Relaxed crystal structures

PrCuGa2 (Cmmm), relaxed in r2SCAN:
{"group": "Cmmm", "cell": {"a": 4.233, "b": 17.572, "c": 4.244}, "sites": [["Pr", "4i", 0, 0.3569, 0], ["Cu", "4j", 0, 0.0755, 0.5], ["Ga", "2a", 0, 0, 0], ["Ga", "2c", 0.5, 0, 0.5], ["Ga", "4j", 0, 0.2129, 0.5]]}

CaYCu4Si4 (P4/mmm), relaxed in r2SCAN:
{"group": "P4/mmm", "cell": {"a": 3.985, "c": 9.925}, "sites": [["Ca", "1a", 0, 0, 0], ["Y", "1d", 0.5, 0.5, 0.5], ["Cu", "4i", 0, 0.5, 0.2509], ["Si", "2g", 0, 0, 0.3819], ["Si", "2h", 0.5, 0.5, 0.1194]]}

ScCu2In5 (Cmcm), relaxed in r2SCAN:
{"group": "Cmcm", "cell": {"a": 6.282, "b": 16.791, "c": 6.269}, "sites": [["Sc", "4c", 0, 0.8801, 0.25], ["In", "4c", 0, 0.5905, 0.25], ["In", "4c", 0, 0.1042, 0.25], ["In", "4c", 0, 0.4058, 0.25], ["Cu", "8e", 0.2121, 0, 0], ["In", "8d", 0.25, 0.25, 0]]}

PrCuGa2 (Cmcm), relaxed in r2SCAN:
{"group": "Cmcm", "cell": {"a": 4.278, "b": 17.343, "c": 4.242}, "sites": [["Pr", "4c", 0, 0.1083, 0.25], ["Cu", "4c", 0, 0.3238, 0.25], ["Ga", "4c", 0, 0.4622, 0.25], ["Ga", "4c", 0, 0.7505, 0.25]]}
